Relaxed surfaces of Mg4PdGa (F-43m)

Miller indices refer to the conventional cell with roughly a = 12.2 Å. A slab's termination, or an adsorbate's site, needn't be the most stable one. Unless it was free, the lattice is the bulk crystal's, which may come from another functional.

A (110) slab (8 Ga, 32 Mg and 8 Pd atoms), relaxed in RPBE with the first 23 atoms held:
48
Lattice="8.8458 0 0 0 12.5099 0 0 0 21.6632" pbc="T T F"
Mg 0 0.63 10.08
Ga 2.92 1.063 10.08
Ga 5.926 1.063 10.08
Mg 4.423 3.879 10.08
Mg 0 5.625 10.08
Pd 1.746 8.148 10.08
Pd 7.1 8.148 10.08
Mg 4.423 8.631 10.08
Mg 2.024 10.813 10.08
Mg 6.822 10.813 10.08
Ga 4.423 11.447 11.583
Mg 1.766 3.127 11.846
Mg 7.08 3.127 11.846
Mg 2.743 6.255 11.76
Mg 6.103 6.255 11.76
Pd 0 10.617 11.826
Mg 0 7.951 12.104
Mg 4.423 1.696 12.479
Mg 2.657 9.382 12.737
Mg 6.189 9.382 12.737
Mg 1.68 0 12.823
Mg 7.166 0 12.823
Pd 4.423 4.362 12.757
Ga 0 5.177 7.135
Mg 4.423 1.669 7.538
Pd 4.423 4.302 7.543
Mg 1.664 12.502 7.5
Mg 7.182 12.502 7.5
Mg 2.596 9.388 7.58
Mg 6.25 9.388 7.58
Mg 0 7.856 7.921
Mg 1.753 3.221 8.215
Mg 7.092 3.221 8.215
Pd 0 10.532 8.289
Mg 2.732 6.23 8.368
Mg 6.114 6.23 8.368
Ga 4.423 11.483 8.428
Ga 0 5.262 13.112
Pd 2.677 1.956 14.346
Pd 6.169 1.956 14.346
Mg 4.423 7.085 14.293
Mg 0 2.373 14.424
Mg 0 9.922 14.412
Mg 4.423 12.175 14.515
Mg 2.459 4.626 14.626
Mg 6.386 4.626 14.626
Ga 1.423 7.31 14.693
Ga 7.423 7.31 14.693

A (110) slab (8 Ga, 32 Mg and 8 Pd atoms), relaxed in RPBE with the first 24 atoms held:
48
Lattice="8.8458 0 0 0 12.5099 0 0 0 21.6632" pbc="T T F"
Ga 0 5.177 5.885
Mg 1.664 12.502 6.25
Mg 7.182 12.502 6.25
Mg 4.423 1.669 6.288
Pd 4.423 4.302 6.293
Mg 2.596 9.388 6.33
Mg 6.25 9.388 6.33
Mg 0 7.856 6.671
Mg 1.753 3.221 6.965
Mg 7.092 3.221 6.965
Pd 0 10.532 7.039
Mg 2.732 6.23 7.118
Mg 6.114 6.23 7.118
Ga 4.423 11.483 7.178
Mg 0 0.63 8.83
Ga 2.92 1.063 8.83
Ga 5.926 1.063 8.83
Mg 4.423 3.879 8.83
Mg 0 5.625 8.83
Pd 1.746 8.148 8.83
Pd 7.1 8.148 8.83
Mg 4.423 8.631 8.83
Mg 2.024 10.813 8.83
Mg 6.822 10.813 8.83
Ga 4.423 11.407 10.339
Mg 2.707 6.237 10.508
Mg 6.138 6.237 10.508
Pd 0 10.566 10.614
Mg 1.722 3.176 10.653
Mg 7.124 3.176 10.653
Mg 0 7.859 10.881
Mg 4.423 1.778 11.067
Mg 2.64 9.318 11.475
Mg 6.206 9.318 11.475
Pd 4.423 4.419 11.597
Mg 1.646 12.474 11.627
Mg 7.199 12.474 11.627
Ga 0 5.246 11.933
Pd 2.718 1.993 13.02
Pd 6.127 1.993 13.02
Mg 4.423 7.053 13.025
Mg 0 2.348 13.21
Mg 0 9.869 13.182
Mg 4.423 12.272 13.209
Mg 2.453 4.634 13.445
Mg 6.393 4.634 13.445
Ga 1.428 7.297 13.485
Ga 7.418 7.297 13.485

A (110) slab (8 Ga, 32 Mg and 8 Pd atoms), relaxed in RPBE with the first 24 atoms held:
48
Lattice="8.8458 0 0 0 12.5099 0 0 0 21.6632" pbc="T T F"
Ga 1.423 7.31 5.721
Ga 7.423 7.31 5.721
Mg 2.459 4.626 5.787
Mg 6.386 4.626 5.787
Mg 4.423 12.175 5.898
Mg 0 2.373 5.989
Mg 0 9.922 6.002
Pd 2.677 1.956 6.067
Pd 6.169 1.956 6.067
Mg 4.423 7.085 6.12
Ga 0 5.262 7.301
Mg 1.68 0 7.59
Mg 7.166 0 7.59
Pd 4.423 4.362 7.656
Mg 2.657 9.382 7.676
Mg 6.189 9.382 7.676
Mg 4.423 1.696 7.934
Mg 0 7.951 8.309
Mg 1.766 3.127 8.567
Mg 7.08 3.127 8.567
Pd 0 10.617 8.587
Mg 2.743 6.255 8.653
Mg 6.103 6.255 8.653
Ga 4.423 11.447 8.83
Mg 0 0.701 10.224
Mg 4.423 3.846 10.318
Mg 0 5.582 10.331
Mg 4.423 8.544 10.324
Mg 2.019 10.818 10.279
Mg 6.826 10.818 10.279
Ga 2.945 1.095 10.419
Ga 5.9 1.095 10.419
Pd 1.678 8.114 10.455
Pd 7.168 8.114 10.455
Ga 4.423 11.475 11.951
Mg 2.732 6.192 12.072
Mg 6.114 6.192 12.072
Pd 0 10.445 12.07
Mg 1.759 3.198 12.225
Mg 7.087 3.198 12.225
Mg 0 7.799 12.631
Mg 2.602 9.383 12.8
Mg 6.244 9.383 12.8
Pd 4.423 4.262 12.871
Mg 1.622 12.464 12.872
Mg 7.224 12.464 12.872
Mg 4.423 1.631 12.963
Ga 0 5.124 13.31

A (110) slab with Cl added as an adsorbate (1 Cl, 8 Ga, 32 Mg and 8 Pd atoms), relaxed in RPBE with the first 24 atoms held:
49
Lattice="8.8458 0 0 0 12.5099 0 0 0 21.6632" pbc="T T F"
Ga 1.423 7.31 5.721
Ga 7.423 7.31 5.721
Mg 2.459 4.626 5.787
Mg 6.386 4.626 5.787
Mg 4.423 12.175 5.898
Mg 0 2.373 5.989
Mg 0 9.922 6.002
Pd 2.677 1.956 6.067
Pd 6.169 1.956 6.067
Mg 4.423 7.085 6.12
Ga 0 5.262 7.301
Mg 1.68 0 7.59
Mg 7.166 0 7.59
Pd 4.423 4.362 7.656
Mg 2.657 9.382 7.676
Mg 6.189 9.382 7.676
Mg 4.423 1.696 7.934
Mg 0 7.951 8.309
Mg 1.766 3.127 8.567
Mg 7.08 3.127 8.567
Pd 0 10.617 8.587
Mg 2.743 6.255 8.653
Mg 6.103 6.255 8.653
Ga 4.423 11.447 8.83
Mg 0 0.684 10.221
Mg 4.423 3.798 10.297
Mg 0 5.547 10.312
Mg 4.423 8.552 10.274
Mg 2.004 10.767 10.303
Mg 6.842 10.767 10.303
Ga 2.955 1.069 10.378
Ga 5.891 1.069 10.378
Pd 1.7 8.089 10.513
Pd 7.146 8.089 10.513
Ga 4.423 11.499 11.78
Mg 2.712 6.096 12.005
Mg 6.134 6.096 12.005
Pd 0 10.394 12.128
Mg 1.74 3.125 12.202
Mg 7.106 3.125 12.202
Mg 0 7.747 12.639
Pd 4.423 4.204 12.845
Mg 4.423 1.572 12.947
Mg 2.621 9.382 12.903
Mg 6.225 9.382 12.903
Mg 1.604 12.458 12.883
Mg 7.241 12.458 12.883
Ga 0 5.058 13.312
Cl 4.423 8.86 14.523

A (110) slab with Cl added as an adsorbate (1 Cl, 8 Ga, 32 Mg and 8 Pd atoms), relaxed in RPBE with the first 24 atoms held:
49
Lattice="8.8458 0 0 0 12.5099 0 0 0 21.6632" pbc="T T F"
Ga 1.423 7.31 5.721
Ga 7.423 7.31 5.721
Mg 2.459 4.626 5.787
Mg 6.386 4.626 5.787
Mg 4.423 12.175 5.898
Mg 0 2.373 5.989
Mg 0 9.922 6.002
Pd 2.677 1.956 6.067
Pd 6.169 1.956 6.067
Mg 4.423 7.085 6.12
Ga 0 5.262 7.301
Mg 1.68 0 7.59
Mg 7.166 0 7.59
Pd 4.423 4.362 7.656
Mg 2.657 9.382 7.676
Mg 6.189 9.382 7.676
Mg 4.423 1.696 7.934
Mg 0 7.951 8.309
Mg 1.766 3.127 8.567
Mg 7.08 3.127 8.567
Pd 0 10.617 8.587
Mg 2.743 6.255 8.653
Mg 6.103 6.255 8.653
Ga 4.423 11.447 8.83
Mg 8.834 0.718 10.284
Mg 4.416 3.842 10.293
Mg 0.011 5.586 10.328
Mg 4.413 8.547 10.272
Mg 2.022 10.813 10.261
Mg 6.822 10.843 10.281
Ga 2.989 1.123 10.433
Pd 7.174 8.133 10.44
Ga 5.874 1.144 10.515
Pd 1.661 8.114 10.457
Ga 4.408 11.482 11.828
Mg 6.111 6.201 12.042
Mg 7.142 3.258 12.065
Mg 2.72 6.188 12.062
Pd 0.002 10.435 12.054
Mg 1.777 3.168 12.277
Mg 8.84 7.797 12.655
Pd 4.424 4.252 12.821
Mg 6.202 9.349 12.76
Mg 2.618 9.371 12.785
Mg 1.655 12.44 12.88
Mg 7.262 12.387 13.024
Mg 4.464 1.591 13.139
Ga 0.005 5.109 13.334
Cl 6.064 0.869 14.895

A (110) slab with Cl added as an adsorbate (1 Cl, 8 Ga, 32 Mg and 8 Pd atoms), relaxed in RPBE with the first 24 atoms held:
49
Lattice="8.8458 0 0 0 12.5099 0 0 0 21.6632" pbc="T T F"
Ga 0 5.177 5.885
Mg 1.664 12.502 6.25
Mg 7.182 12.502 6.25
Mg 4.423 1.669 6.288
Pd 4.423 4.302 6.293
Mg 2.596 9.388 6.33
Mg 6.25 9.388 6.33
Mg 0 7.856 6.671
Mg 1.753 3.221 6.965
Mg 7.092 3.221 6.965
Pd 0 10.532 7.039
Mg 2.732 6.23 7.118
Mg 6.114 6.23 7.118
Ga 4.423 11.483 7.178
Mg 0 0.63 8.83
Ga 2.92 1.063 8.83
Ga 5.926 1.063 8.83
Mg 4.423 3.879 8.83
Mg 0 5.625 8.83
Pd 1.746 8.148 8.83
Pd 7.1 8.148 8.83
Mg 4.423 8.631 8.83
Mg 2.024 10.813 8.83
Mg 6.822 10.813 8.83
Ga 4.423 11.389 10.304
Mg 2.72 6.238 10.498
Mg 6.126 6.238 10.499
Pd 0 10.59 10.617
Mg 1.668 3.163 10.721
Mg 7.177 3.164 10.72
Mg 0 7.916 10.912
Mg 4.423 1.81 11.033
Mg 2.638 9.321 11.456
Mg 6.208 9.321 11.457
Mg 1.729 12.479 11.515
Mg 7.117 12.479 11.515
Pd 4.423 4.434 11.628
Ga 0 5.299 11.951
Pd 2.726 2.006 12.99
Pd 6.12 2.006 12.99
Mg 4.423 7.041 13.032
Mg 4.423 12.318 13.192
Mg 0 10.081 13.276
Mg 0 1.799 13.483
Mg 2.4 4.635 13.453
Mg 6.446 4.635 13.453
Ga 1.405 7.351 13.525
Ga 7.441 7.351 13.526
Cl 0.003 11.922 14.841
